Relaxed structures from a DFT study of the reaction O-AlMe2* + NH3 → O-AlMe(NH2)* + CH4 (co-reactant's ligand exchange; following O-H* + AlMe3 → O-AlMe2* + CH4; the grafted Al is bonded to one O and one OH of the surface) on α-cristobalite SiO2(101) with 4.9 single silanols per nm²

They can include metastable forms and reference structures, such as a clean host or a free molecule. Learned potentials proposed many of the starting structures, and made any amorphous part.

A slab (AlC2H24NO64Si32), relaxed in r2SCAN+rVV10 with the first 40 atoms held:
124
Lattice="12.8567 0 0 -2.0524 12.6918 0 0 0 25" pbc="T T F"
H 7.08 2.814 6
H 3.353 5.987 6
H -0.375 9.16 6
H 8.755 12.333 6
H 1.73 0.184 6.474
H 10.859 3.357 6.474
H 7.132 6.53 6.474
H 3.405 9.703 6.474
O 5.86 1.102 7.332
O 2.133 4.275 7.332
O 11.262 7.448 7.332
O 7.535 10.621 7.332
Si 6.589 2.542 7.355
Si 2.862 5.715 7.355
Si -0.866 8.888 7.355
Si 8.264 12.061 7.355
Si 2.254 0.295 7.843
O 9.267 0.518 7.774
Si 11.383 3.467 7.843
O 5.539 3.691 7.774
Si 7.656 6.64 7.843
O 1.812 6.864 7.774
Si 3.929 9.813 7.843
O 10.941 10.037 7.774
O 0 2.816 7.898
O 9.129 5.989 7.898
O 5.402 9.162 7.898
O 1.675 12.335 7.898
Si 5.232 0.017 8.345
O 2.383 1.84 8.29
Si 1.505 3.19 8.345
O 11.512 5.013 8.29
Si 10.634 6.363 8.345
O 7.785 8.186 8.29
Si 6.907 9.536 8.345
O 4.058 11.358 8.29
O 7.806 2.577 8.414
O 4.078 5.75 8.414
O 0.351 8.923 8.414
O 9.481 12.096 8.414
Si 9.109 1.723 8.844
Si 10.775 11.237 8.85
O 10.408 2.68 8.863
Si 5.377 4.89 8.854
O 6.678 5.848 8.864
Si 1.648 8.066 8.855
O 2.956 9.015 8.864
O -0.774 12.188 8.865
O 5.276 0.632 9.837
O 1.54 3.834 9.821
O 10.667 7.012 9.82
O 6.902 10.157 9.838
O 8.948 1.146 10.343
O 5.194 4.3 10.348
O 10.52 10.667 10.337
O 1.44 7.508 10.357
O 0.151 2.111 11.223
O 9.191 5.347 11.202
O 1.805 11.614 11.229
Si 4.613 0.347 11.28
Si 0.896 3.549 11.267
Si 9.996 6.751 11.256
O 5.5 8.507 11.329
Si 6.281 9.925 11.307
O 3.587 1.55 11.617
O -0.153 4.724 11.621
O 8.984 7.954 11.61
O 5.278 11.136 11.681
Si 11.079 10.824 11.848
Si 9.46 1.386 11.858
Si 5.676 4.487 11.884
Si 1.917 7.68 11.895
O -0.313 10.17 11.939
O 10.917 0.755 12.122
O 7.16 3.895 12.117
O 3.393 7.057 12.096
O 9.575 2.953 12.224
Si 8.701 4.304 12.347
O 5.771 6.052 12.268
O -1.635 12.38 12.267
O 5.766 0.378 12.425
Si 12.476 1.085 12.367
O 2.064 3.574 12.384
O 11.154 6.731 12.385
Si 4.93 7.423 12.395
O 2.03 9.221 12.361
O 7.469 9.959 12.405
Si 1.187 10.62 12.368
O 8.397 0.637 12.818
Si 3.368 2.684 12.753
O 4.648 3.672 12.833
Si -0.388 5.862 12.751
O 0.889 6.85 12.835
Si 8.775 9.074 12.762
O 10.061 10.049 12.843
Si 5.091 12.313 12.777
O -0.152 1.775 13.827
O 8.923 4.99 13.81
O 1.278 11.347 13.779
O 5.048 8.024 13.907
H 9.83 4.958 14.146
H 0.757 1.747 14.159
O 3.005 1.975 14.172
O -0.746 5.149 14.172
H 5.945 8.166 14.234
O 8.423 8.361 14.182
H 3.343 1.083 14.325
H -0.391 4.265 14.319
H 8.775 7.477 14.332
O 4.969 11.7 14.292
H 5.764 11.818 14.818
H 3.113 9.052 14.89
H 0.121 8.419 14.977
H 3.711 10.523 15.197
H -1.121 9.602 15.336
Al 1.191 10.724 15.434
N 3 9.853 15.509
C -0.116 9.274 15.621
H 3.264 9.536 16.437
H 4.243 0.146 16.559
H -0.194 8.887 16.642
H 2.491 0.179 16.653
C 1.307 12.206 16.714
H 1.348 11.865 17.754

A slab (AlC2H24NO64Si32), relaxed in r2SCAN+rVV10 with the first 40 atoms held:
124
Lattice="12.8567 0 0 -2.0524 12.6918 0 0 0 25" pbc="T T F"
H 7.08 2.814 6
H 3.353 5.987 6
H -0.375 9.16 6
H 8.755 12.333 6
H 1.73 0.184 6.474
H 10.859 3.357 6.474
H 7.132 6.53 6.474
H 3.405 9.703 6.474
O 5.86 1.102 7.332
O 2.133 4.275 7.332
O 11.262 7.448 7.332
O 7.535 10.621 7.332
Si 6.589 2.542 7.355
Si 2.862 5.715 7.355
Si -0.866 8.888 7.355
Si 8.264 12.061 7.355
Si 2.254 0.295 7.843
O 9.267 0.518 7.774
Si 11.383 3.467 7.843
O 5.539 3.691 7.774
Si 7.656 6.64 7.843
O 1.812 6.864 7.774
Si 3.929 9.813 7.843
O 10.941 10.037 7.774
O 0 2.816 7.898
O 9.129 5.989 7.898
O 5.402 9.162 7.898
O 1.675 12.335 7.898
Si 5.232 0.017 8.345
O 2.383 1.84 8.29
Si 1.505 3.19 8.345
O 11.512 5.013 8.29
Si 10.634 6.363 8.345
O 7.785 8.186 8.29
Si 6.907 9.536 8.345
O 4.058 11.358 8.29
O 7.806 2.577 8.414
O 4.078 5.75 8.414
O 0.351 8.923 8.414
O 9.481 12.096 8.414
Si 9.109 1.722 8.844
Si 10.775 11.237 8.849
O 10.407 2.68 8.863
Si 5.378 4.89 8.853
O 6.678 5.849 8.864
Si 1.649 8.066 8.854
O 2.956 9.016 8.864
O -0.774 12.188 8.865
O 5.275 0.636 9.837
O 1.54 3.836 9.82
O 10.661 7.01 9.822
O 6.904 10.16 9.836
O 8.952 1.135 10.34
O 5.197 4.297 10.346
O 10.52 10.666 10.335
O 1.445 7.505 10.356
O 0.14 2.125 11.226
O 9.188 5.359 11.224
O 1.801 11.624 11.228
Si 4.612 0.356 11.282
Si 0.892 3.559 11.266
Si 9.996 6.76 11.265
O 5.501 8.515 11.33
Si 6.279 9.934 11.304
O 3.59 1.561 11.62
O -0.149 4.742 11.615
O 8.99 7.969 11.622
O 5.275 11.146 11.669
Si 11.085 10.831 11.843
Si 9.463 1.381 11.855
Si 5.681 4.49 11.881
Si 1.924 7.685 11.892
O -0.311 10.171 11.932
O 10.92 0.75 12.127
O 7.162 3.893 12.119
O 3.399 7.061 12.099
O 9.58 2.95 12.204
O 5.78 6.057 12.256
O 2.036 9.229 12.347
O -1.622 12.389 12.251
O 5.764 0.383 12.427
Si 12.479 1.088 12.366
O 2.061 3.582 12.383
Si 8.704 4.298 12.354
O 11.159 6.745 12.39
Si 4.938 7.426 12.395
O 7.467 9.974 12.402
Si 1.188 10.624 12.363
O 8.397 0.638 12.816
Si 3.367 2.697 12.753
O 4.646 3.687 12.831
Si -0.383 5.875 12.751
O 0.895 6.861 12.836
Si 8.776 9.097 12.765
O 10.064 10.069 12.844
Si 5.089 12.316 12.773
O -0.143 1.768 13.83
O 8.928 4.95 13.83
O 1.276 11.344 13.776
O 5.064 8.019 13.908
H 0.77 1.747 14.152
O 2.999 1.999 14.177
H 9.839 4.932 14.154
O -0.743 5.157 14.169
H 5.964 8.145 14.235
O 8.411 8.408 14.193
H -0.364 4.286 14.332
O 4.963 11.691 14.283
H 3.373 1.13 14.367
H 8.856 7.586 14.422
H 5.769 11.765 14.801
H -0.006 8.516 14.912
H 3.066 9.01 14.93
H 3.698 10.486 15.149
Al 1.188 10.743 15.434
H -1.16 9.705 15.479
N 2.984 9.844 15.508
C -0.148 9.32 15.642
H 3.266 9.571 16.445
H 4.285 0.16 16.514
H -0.147 8.853 16.632
H 2.538 0.207 16.685
C 1.351 12.228 16.706
H 1.437 11.885 17.742

A slab (AlC2H24NO64Si32), relaxed in r2SCAN+rVV10 with the first 40 atoms held:
124
Lattice="12.8567 0 0 -2.0524 12.6918 0 0 0 25" pbc="T T F"
H 7.08 2.814 6
H 3.353 5.987 6
H -0.375 9.16 6
H 8.755 12.333 6
H 1.73 0.184 6.474
H 10.859 3.357 6.474
H 7.132 6.53 6.474
H 3.405 9.703 6.474
O 5.86 1.102 7.332
O 2.133 4.275 7.332
O 11.262 7.448 7.332
O 7.535 10.621 7.332
Si 6.589 2.542 7.355
Si 2.862 5.715 7.355
Si -0.866 8.888 7.355
Si 8.264 12.061 7.355
Si 2.254 0.295 7.843
O 9.267 0.518 7.774
Si 11.383 3.467 7.843
O 5.539 3.691 7.774
Si 7.656 6.64 7.843
O 1.812 6.864 7.774
Si 3.929 9.813 7.843
O 10.941 10.037 7.774
O 0 2.816 7.898
O 9.129 5.989 7.898
O 5.402 9.162 7.898
O 1.675 12.335 7.898
Si 5.232 0.017 8.345
O 2.383 1.84 8.29
Si 1.505 3.19 8.345
O 11.512 5.013 8.29
Si 10.634 6.363 8.345
O 7.785 8.186 8.29
Si 6.907 9.536 8.345
O 4.058 11.358 8.29
O 7.806 2.577 8.414
O 4.078 5.75 8.414
O 0.351 8.923 8.414
O 9.481 12.096 8.414
Si 9.108 1.721 8.848
O 10.408 2.679 8.863
Si 5.378 4.891 8.851
O 6.679 5.848 8.864
Si 1.65 8.067 8.854
O 2.955 9.018 8.864
Si 10.775 11.237 8.851
O -0.775 12.188 8.865
O 5.252 0.638 9.836
O 1.537 3.835 9.821
O 10.674 7.01 9.82
O 6.906 10.17 9.831
O 8.942 1.148 10.349
O 5.194 4.296 10.343
O 10.526 10.663 10.338
O 1.459 7.504 10.359
O 0.136 2.125 11.231
O 9.207 5.343 11.208
Si 4.609 0.375 11.294
Si 0.885 3.56 11.264
Si 10.002 6.752 11.257
O 5.495 8.514 11.297
Si 6.283 9.93 11.296
O 1.799 11.641 11.271
O 3.585 1.578 11.646
O -0.155 4.746 11.609
O 8.986 7.953 11.602
O 5.275 11.133 11.675
Si 9.445 1.379 11.871
Si 5.686 4.5 11.872
Si 1.931 7.688 11.896
Si 11.076 10.828 11.852
O -0.313 10.181 11.956
O 10.907 0.752 12.124
O 7.164 3.9 12.111
O 3.407 7.075 12.13
O 9.57 2.946 12.238
O 5.79 6.068 12.237
Si 8.705 4.303 12.35
O -1.642 12.386 12.26
O 5.786 0.428 12.41
Si 12.464 1.088 12.369
O 2.052 3.599 12.382
O 11.16 6.746 12.388
Si 4.955 7.439 12.387
O 2.034 9.232 12.355
O 7.469 9.953 12.391
Si 1.185 10.627 12.393
Si -0.381 5.877 12.747
O 8.381 0.631 12.827
Si 3.364 2.731 12.762
O 4.65 3.71 12.832
O 0.895 6.868 12.84
Si 8.772 9.071 12.756
O 10.059 10.046 12.843
Si 5.08 12.3 12.774
O -0.159 1.775 13.83
O 8.917 4.995 13.812
O 1.27 11.309 13.819
O 5.132 8.045 13.888
H 0.748 1.732 14.166
O 2.986 2.084 14.206
H 9.819 4.953 14.159
O -0.731 5.161 14.169
H 6.041 8.201 14.176
O 8.414 8.342 14.167
O 4.921 11.574 14.225
H -0.377 4.276 14.313
H 8.738 7.444 14.295
H 3.513 1.348 14.536
H 3.799 9.912 14.839
H 2.603 8.818 14.889
H 4.667 12.143 14.959
N 2.981 9.624 15.381
H 5.164 0.609 15.502
Al 1.627 11.096 15.517
H -0.227 9.418 16.137
C 2.608 12.663 16.241
H 3.327 9.275 16.27
C 0.167 10.342 16.576
H -0.681 11.03 16.642
H 4.006 0.639 16.811
H 3.383 12.36 16.958
H 0.453 10.107 17.606

A slab (AlC2H24NO64Si32), relaxed in r2SCAN+rVV10 with the first 40 atoms held:
124
Lattice="12.8567 0 0 -2.0524 12.6918 0 0 0 25" pbc="T T F"
H 7.08 2.814 6
H 3.353 5.987 6
H -0.375 9.16 6
H 8.755 12.333 6
H 1.73 0.184 6.474
H 10.859 3.357 6.474
H 7.132 6.53 6.474
H 3.405 9.703 6.474
O 5.86 1.102 7.332
O 2.133 4.275 7.332
O 11.262 7.448 7.332
O 7.535 10.621 7.332
Si 6.589 2.542 7.355
Si 2.862 5.715 7.355
Si -0.866 8.888 7.355
Si 8.264 12.061 7.355
Si 2.254 0.294 7.843
O 9.266 0.518 7.774
Si 11.383 3.467 7.843
O 5.539 3.691 7.774
Si 7.656 6.64 7.843
O 1.812 6.864 7.774
Si 3.929 9.813 7.843
O 10.942 10.037 7.774
O 0 2.816 7.898
O 9.129 5.989 7.898
O 5.402 9.162 7.898
O 1.675 12.335 7.898
Si 5.232 0.017 8.345
O 2.383 1.84 8.29
Si 1.505 3.19 8.345
O 11.512 5.013 8.29
Si 10.634 6.363 8.345
O 7.785 8.186 8.29
Si 6.907 9.536 8.345
O 4.058 11.358 8.29
O 7.806 2.577 8.414
O 4.078 5.75 8.414
O 0.351 8.923 8.414
O 9.48 12.096 8.414
Si 9.109 1.721 8.844
Si 10.775 11.237 8.849
O 10.408 2.68 8.864
Si 5.377 4.89 8.854
O 6.678 5.849 8.864
Si 1.649 8.066 8.854
O 2.956 9.016 8.864
O -0.775 12.188 8.865
O 5.275 0.637 9.836
O 1.539 3.836 9.821
O 10.661 7.009 9.823
O 6.906 10.159 9.837
O 8.951 1.133 10.339
O 5.196 4.298 10.347
O 10.521 10.666 10.335
O 1.446 7.507 10.357
O 0.141 2.127 11.229
O 9.188 5.36 11.226
O 1.802 11.625 11.227
Si 4.613 0.357 11.281
Si 0.893 3.561 11.267
Si 9.996 6.762 11.266
O 5.5 8.514 11.33
Si 6.28 9.933 11.304
O 3.59 1.561 11.623
O -0.148 4.744 11.62
O 8.992 7.972 11.623
O 5.277 11.146 11.668
Si 11.087 10.832 11.842
Si 9.464 1.38 11.853
Si 5.682 4.489 11.881
Si 1.926 7.687 11.892
O -0.309 10.17 11.931
O 10.921 0.747 12.123
O 7.162 3.89 12.118
O 3.4 7.062 12.1
O 9.581 2.949 12.2
O -1.618 12.39 12.249
O 5.781 6.056 12.256
O 2.04 9.231 12.347
O 5.766 0.384 12.426
Si 12.479 1.086 12.366
O 2.063 3.583 12.384
Si 8.704 4.296 12.354
O 11.159 6.747 12.392
Si 4.939 7.425 12.395
O 7.466 9.972 12.405
Si 1.189 10.625 12.361
O 8.399 0.637 12.815
Si 3.368 2.698 12.755
O 4.649 3.685 12.833
Si -0.382 5.879 12.753
O 0.895 6.866 12.838
Si 8.778 9.099 12.766
O 10.064 10.073 12.843
Si 5.091 12.316 12.771
O -0.148 1.761 13.832
O 8.925 4.942 13.832
O 1.276 11.345 13.775
O 5.067 8.018 13.909
H 0.764 1.739 14.157
O 2.999 2.004 14.18
H 9.835 4.923 14.158
O -0.739 5.169 14.176
H 5.967 8.134 14.238
O 8.414 8.412 14.196
H -0.347 4.306 14.349
O 4.963 11.692 14.281
H 3.37 1.133 14.371
H 8.88 7.606 14.441
H 5.773 11.751 14.794
H -0.002 8.521 14.922
H 3.059 9.015 14.905
H 3.7 10.484 15.142
Al 1.192 10.747 15.434
H -1.158 9.71 15.489
N 2.984 9.841 15.496
C -0.145 9.327 15.651
H 3.27 9.552 16.426
H 4.279 0.192 16.473
H -0.142 8.862 16.642
H 2.536 0.205 16.684
C 1.364 12.244 16.693
H 1.48 11.915 17.731

A slab (AlC2H21O64Si32), relaxed in r2SCAN+rVV10 with the first 40 atoms held:
120
Lattice="12.8567 0 0 -2.0524 12.6918 0 0 0 25" pbc="T T F"
H 7.08 2.814 6
H 3.353 5.987 6
H -0.375 9.16 6
H 8.755 12.333 6
H 1.73 0.184 6.474
H 10.859 3.357 6.474
H 7.132 6.53 6.474
H 3.405 9.703 6.474
O 5.86 1.102 7.332
O 2.133 4.275 7.332
O 11.262 7.448 7.332
O 7.535 10.621 7.332
Si 6.589 2.542 7.355
Si 2.862 5.715 7.355
Si -0.866 8.888 7.355
Si 8.264 12.061 7.355
Si 2.254 0.294 7.843
O 9.266 0.518 7.774
Si 11.383 3.467 7.843
O 5.539 3.691 7.774
Si 7.656 6.64 7.843
O 1.812 6.864 7.774
Si 3.929 9.813 7.843
O 10.942 10.037 7.774
O 0 2.816 7.898
O 9.129 5.989 7.898
O 5.402 9.162 7.898
O 1.675 12.335 7.898
Si 5.232 0.017 8.345
O 2.383 1.84 8.29
Si 1.505 3.19 8.345
O 11.512 5.013 8.29
Si 10.634 6.363 8.345
O 7.785 8.186 8.29
Si 6.907 9.536 8.345
O 4.058 11.358 8.29
O 7.806 2.577 8.414
O 4.078 5.75 8.414
O 0.351 8.923 8.414
O 9.48 12.096 8.414
Si 1.645 8.064 8.848
Si 9.105 1.719 8.857
O 10.407 2.673 8.866
Si 5.377 4.895 8.858
O 6.682 5.847 8.864
O 2.955 9.013 8.866
Si 10.784 11.238 8.855
O -0.777 12.2 8.86
O 5.236 0.662 9.826
O 1.528 3.838 9.818
O 10.641 7.001 9.825
O 6.969 10.156 9.831
O 1.398 7.469 10.326
O 8.912 1.154 10.365
O 5.181 4.368 10.375
O 10.625 10.661 10.353
O 0.05 2.179 11.217
Si 0.841 3.592 11.25
O 5.497 8.488 11.233
O 1.738 11.677 11.234
Si 4.557 0.403 11.267
O 9.21 5.333 11.258
Si 9.982 6.76 11.274
Si 6.307 9.889 11.268
O 3.568 1.619 11.643
O -0.177 4.798 11.58
O 8.963 7.963 11.62
O 5.272 11.104 11.557
Si 1.896 7.677 11.849
Si 9.388 1.353 11.903
Si 5.638 4.559 11.92
Si -1.76 10.886 11.891
O 3.369 7.028 12.015
O 10.862 0.761 12.152
O 7.113 3.957 12.152
O 2.053 9.234 12.219
O -0.298 10.276 12.176
O -1.657 12.461 12.24
O 9.458 2.91 12.31
Si 4.878 7.485 12.342
O 5.758 0.413 12.37
Si 12.416 1.138 12.368
O 1.997 3.607 12.378
Si 8.662 4.314 12.401
O 5.728 6.113 12.372
O 11.15 6.784 12.39
O 7.425 9.908 12.429
Si 1.263 10.642 12.415
Si -0.399 5.905 12.745
Si 5.022 12.239 12.664
O 8.345 0.517 12.842
Si 3.315 2.76 12.769
O 0.88 6.894 12.836
Si 8.788 9.085 12.788
O 10.013 10.135 12.819
O 4.595 3.745 12.851
O 4.995 8.341 13.733
O -0.203 1.834 13.823
O 1.644 11.288 13.815
O 8.862 5.01 13.859
H 5.007 10.482 14.085
O 4.634 11.384 14.062
H 0.698 1.772 14.172
O 2.922 2.11 14.202
H 9.768 5.045 14.196
O -0.744 5.165 14.152
O 8.668 8.399 14.243
H -0.403 4.273 14.284
H 8.466 7.459 14.286
H 4.535 8.033 14.52
H 3.533 1.509 14.646
Al 2.893 11.355 15.039
H 5.381 1.222 15.341
H 2.734 8.813 15.41
C 5.032 0.389 15.964
C 3.106 9.657 16.002
H 4.138 9.445 16.305
H 4.091 0.693 16.438
H 5.757 0.328 16.782
H 2.521 9.65 16.927

A slab (AlC2H21O64Si32), relaxed in r2SCAN+rVV10 with the first 40 atoms held:
120
Lattice="12.8567 0 0 -2.0524 12.6918 0 0 0 25" pbc="T T F"
H 7.08 2.814 6
H 3.353 5.987 6
H -0.375 9.16 6
H 8.755 12.333 6
H 1.73 0.184 6.474
H 10.859 3.357 6.474
H 7.132 6.53 6.474
H 3.405 9.703 6.474
O 5.86 1.102 7.332
O 2.133 4.275 7.332
O 11.262 7.448 7.332
O 7.535 10.621 7.332
Si 6.589 2.542 7.355
Si 2.862 5.715 7.355
Si -0.866 8.888 7.355
Si 8.264 12.061 7.355
Si 2.254 0.294 7.843
O 9.266 0.518 7.774
Si 11.383 3.467 7.843
O 5.539 3.691 7.774
Si 7.656 6.64 7.843
O 1.812 6.864 7.774
Si 3.929 9.813 7.843
O 10.942 10.037 7.774
O 0 2.816 7.898
O 9.129 5.989 7.898
O 5.402 9.162 7.898
O 1.675 12.335 7.898
Si 5.232 0.017 8.345
O 2.383 1.84 8.29
Si 1.505 3.19 8.345
O 11.512 5.013 8.29
Si 10.634 6.363 8.345
O 7.785 8.186 8.29
Si 6.907 9.536 8.345
O 4.058 11.358 8.29
O 7.806 2.577 8.414
O 4.078 5.75 8.414
O 0.351 8.923 8.414
O 9.48 12.096 8.414
Si 9.105 1.718 8.856
O 10.406 2.674 8.866
Si 5.378 4.894 8.856
O 6.681 5.848 8.863
Si 1.65 8.065 8.853
O 2.953 9.02 8.862
Si 10.782 11.237 8.856
O -0.778 12.198 8.861
O 5.225 0.668 9.823
O 1.509 3.837 9.82
O 10.64 7.001 9.826
O 6.954 10.191 9.814
O 1.458 7.479 10.344
O 8.912 1.143 10.36
O 5.193 4.349 10.367
O 10.611 10.654 10.353
O 5.459 8.522 11.183
Si 6.254 9.93 11.232
O 1.676 11.738 11.244
Si 4.527 0.446 11.261
O 0.02 2.21 11.252
Si 0.818 3.62 11.257
O 9.186 5.354 11.267
Si 9.966 6.776 11.269
O 5.218 11.138 11.532
O 3.561 1.686 11.617
O -0.186 4.844 11.576
O 8.947 7.989 11.593
Si 9.372 1.352 11.902
Si 5.644 4.572 11.909
Si 1.916 7.735 11.878
Si 11.07 10.886 11.894
O 3.391 7.129 12.142
O 10.842 0.762 12.176
O 7.109 3.962 12.182
O 2.039 9.302 12.208
O -0.327 10.286 12.199
O -1.69 12.463 12.227
O 9.454 2.915 12.284
O 5.764 6.14 12.292
O 5.725 0.449 12.368
Si 12.396 1.146 12.387
O 1.976 3.652 12.383
Si 8.663 4.317 12.408
O 11.123 6.816 12.399
Si 4.934 7.52 12.355
O 7.385 9.966 12.386
Si 1.228 10.693 12.427
Si -0.405 5.956 12.738
Si 8.721 9.116 12.739
Si 4.981 12.262 12.657
O 8.314 0.528 12.835
Si 3.303 2.809 12.761
O 4.579 3.801 12.849
O 0.865 6.951 12.83
O 9.983 10.119 12.824
O 5.178 8.296 13.777
O 1.598 11.342 13.827
O -0.209 1.806 13.853
O 8.915 4.988 13.869
O 4.583 11.407 14.049
H 4.926 10.494 14.09
H 0.702 1.766 14.178
O 2.912 2.14 14.184
H 9.828 4.957 14.19
O -0.757 5.226 14.151
H 6.059 8.189 14.162
O 8.36 8.405 14.159
H -0.31 4.399 14.359
H 8.787 7.569 14.369
H 3.535 1.556 14.635
Al 2.845 11.451 15.056
H 5.397 1.336 15.231
H 3.028 8.917 15.496
C 5.052 0.531 15.891
C 3.055 9.823 16.108
H 4.152 0.881 16.409
H 5.816 0.463 16.673
H 3.99 9.798 16.678
H 2.247 9.728 16.841

A slab (AlCH20NO64Si32), relaxed in r2SCAN+rVV10 with the first 40 atoms held:
119
Lattice="12.8567 0 0 -2.0524 12.6918 0 0 0 25" pbc="T T F"
H 7.08 2.814 6
H 3.353 5.987 6
H -0.375 9.16 6
H 8.755 12.333 6
H 1.73 0.184 6.474
H 10.859 3.357 6.474
H 7.132 6.53 6.474
H 3.405 9.703 6.474
O 5.86 1.102 7.332
O 2.133 4.275 7.332
O 11.262 7.448 7.332
O 7.535 10.621 7.332
Si 6.589 2.542 7.355
Si 2.862 5.715 7.355
Si -0.866 8.888 7.355
Si 8.264 12.061 7.355
Si 2.254 0.295 7.843
O 9.267 0.518 7.774
Si 11.383 3.467 7.843
O 5.539 3.691 7.774
Si 7.656 6.64 7.843
O 1.812 6.864 7.774
Si 3.929 9.813 7.843
O 10.941 10.037 7.774
O 0 2.816 7.898
O 9.129 5.989 7.898
O 5.402 9.162 7.898
O 1.675 12.335 7.898
Si 5.232 0.017 8.345
O 2.383 1.84 8.29
Si 1.505 3.19 8.345
O 11.512 5.013 8.29
Si 10.634 6.363 8.345
O 7.785 8.186 8.29
Si 6.907 9.536 8.345
O 4.058 11.358 8.29
O 7.806 2.577 8.414
O 4.078 5.75 8.414
O 0.351 8.923 8.414
O 9.481 12.096 8.414
Si 1.644 8.062 8.846
Si 9.104 1.718 8.856
O 10.407 2.672 8.866
Si 5.377 4.897 8.863
O 6.686 5.843 8.862
O 2.952 9.015 8.866
Si 10.783 11.238 8.852
O -0.776 12.199 8.861
O 5.249 0.654 9.83
O 1.531 3.828 9.824
O 10.631 6.994 9.83
O 6.986 10.16 9.824
O 1.389 7.458 10.319
O 8.906 1.147 10.36
O 5.176 4.397 10.389
O 10.619 10.665 10.351
O 0.04 2.181 11.222
O 5.517 8.45 11.186
Si 6.302 9.861 11.245
O 1.712 11.686 11.219
Si 4.562 0.396 11.264
Si 0.844 3.586 11.257
O 9.223 5.324 11.29
Si 9.984 6.758 11.287
O 5.256 11.077 11.513
O 3.589 1.622 11.639
O -0.164 4.8 11.591
O 8.963 7.96 11.637
Si 1.904 7.67 11.835
Si 9.372 1.337 11.901
Si 5.628 4.597 11.938
Si 11.084 10.891 11.889
O 3.376 7.039 11.999
O 10.852 0.755 12.15
O 7.097 3.974 12.158
O 2.046 9.235 12.188
O -0.313 10.275 12.176
O -1.663 12.464 12.243
O 9.426 2.89 12.32
O 5.746 0.363 12.388
Si 12.402 1.138 12.368
O 1.993 3.585 12.396
Si 8.648 4.305 12.421
O 5.721 6.14 12.416
O 11.163 6.791 12.392
Si 4.874 7.525 12.37
O 7.41 9.902 12.418
Si 1.25 10.634 12.383
Si 5.022 12.191 12.642
Si -0.388 5.912 12.749
O 8.336 0.476 12.829
Si 3.328 2.755 12.77
O 0.89 6.904 12.84
Si 8.777 9.094 12.791
O 10.002 10.143 12.821
O 4.584 3.765 12.857
O 4.963 8.413 13.715
O -0.225 1.832 13.827
O 1.653 11.256 13.798
O 8.837 4.973 13.889
H 5.042 10.365 13.95
O 4.663 11.275 14.016
H 0.676 1.776 14.175
O 2.967 2.063 14.199
H 9.741 5.078 14.21
O -0.72 5.18 14.164
H -0.408 4.276 14.28
O 8.687 8.44 14.263
H 8.229 7.601 14.357
H 4.176 8.611 14.374
H 3.477 1.301 14.492
Al 2.947 11.097 14.952
H 2.287 8.766 15.265
N 3.147 9.296 15.37
H 5.339 0.804 15.805
H 3.5 9.068 16.293
C 3.002 12.537 16.256
H 4.093 -0.001 16.755
H 3.738 12.355 17.044

A slab (AlCH20NO64Si32), relaxed in r2SCAN+rVV10 with the first 40 atoms held:
119
Lattice="12.8567 0 0 -2.0524 12.6918 0 0 0 25" pbc="T T F"
H 7.08 2.814 6
H 3.353 5.987 6
H -0.375 9.16 6
H 8.755 12.333 6
H 1.73 0.184 6.474
H 10.859 3.357 6.474
H 7.132 6.53 6.474
H 3.405 9.703 6.474
O 5.86 1.102 7.332
O 2.133 4.275 7.332
O 11.262 7.448 7.332
O 7.535 10.621 7.332
Si 6.589 2.542 7.355
Si 2.862 5.715 7.355
Si -0.866 8.888 7.355
Si 8.264 12.061 7.355
Si 2.254 0.295 7.843
O 9.267 0.518 7.774
Si 11.383 3.467 7.843
O 5.539 3.691 7.774
Si 7.656 6.64 7.843
O 1.812 6.864 7.774
Si 3.929 9.813 7.843
O 10.941 10.037 7.774
O 0 2.816 7.898
O 9.129 5.989 7.898
O 5.402 9.162 7.898
O 1.675 12.335 7.898
Si 5.232 0.017 8.345
O 2.383 1.84 8.29
Si 1.505 3.19 8.345
O 11.512 5.013 8.29
Si 10.634 6.363 8.345
O 7.785 8.186 8.29
Si 6.907 9.536 8.345
O 4.058 11.358 8.29
O 7.806 2.577 8.414
O 4.078 5.75 8.414
O 0.351 8.923 8.414
O 9.481 12.096 8.414
Si 1.644 8.063 8.846
Si 9.107 1.72 8.856
O 10.407 2.676 8.865
Si 5.377 4.895 8.859
O 6.681 5.848 8.864
O 2.954 9.013 8.865
Si 10.784 11.237 8.854
O -0.776 12.199 8.861
O 5.234 0.668 9.822
O 1.525 3.841 9.815
O 10.645 7.004 9.824
O 6.953 10.153 9.834
O 1.396 7.46 10.32
O 10.623 10.653 10.349
O 8.931 1.154 10.368
O 5.186 4.368 10.377
O 0.051 2.191 11.228
O 9.189 5.35 11.249
O 1.736 11.699 11.24
Si 4.54 0.434 11.261
Si 0.845 3.603 11.253
Si 9.977 6.769 11.268
O 5.471 8.511 11.263
Si 6.3 9.9 11.279
O 3.557 1.651 11.625
O -0.178 4.812 11.572
O 8.963 7.977 11.609
O 5.271 11.121 11.579
Si 1.896 7.679 11.84
Si 9.405 1.373 11.904
Si 5.629 4.554 11.926
Si -1.757 10.885 11.884
O 3.365 7.024 12.009
O 10.873 0.784 12.188
O 7.109 3.96 12.167
O 2.061 9.241 12.184
O -0.295 10.274 12.169
O -1.656 12.46 12.22
O 9.466 2.933 12.298
O 5.753 0.449 12.359
Si 12.437 1.145 12.382
O 1.997 3.632 12.38
Si 8.658 4.328 12.395
O 5.726 6.113 12.374
O 11.137 6.783 12.393
Si 4.869 7.479 12.354
O 7.429 9.925 12.429
Si 1.267 10.642 12.401
Si -0.401 5.915 12.738
Si 5.019 12.282 12.651
O 8.344 0.551 12.841
Si 3.299 2.759 12.798
O 0.871 6.912 12.831
Si 8.787 9.092 12.781
O 10.017 10.135 12.82
O 4.591 3.747 12.86
O -0.141 1.816 13.839
O 4.976 8.308 13.766
O 1.648 11.256 13.814
O 8.878 5.024 13.854
H 0.78 1.78 14.146
O -0.744 5.175 14.148
O 4.601 11.486 14.082
O 2.935 2.085 14.204
H 9.79 5.034 14.179
O 8.635 8.388 14.227
H 4.971 10.591 14.176
H -0.358 4.305 14.3
H 8.575 7.427 14.252
H 4.816 7.835 14.586
H 3.644 1.521 14.699
Al 2.856 11.623 14.999
H 5.634 1.299 15.106
N 4.859 0.728 15.426
H 2.892 9.275 16.01
H 4.77 0.929 16.416
C 3.057 10.285 16.4
H 4.039 10.299 16.882
H 2.32 10.421 17.197
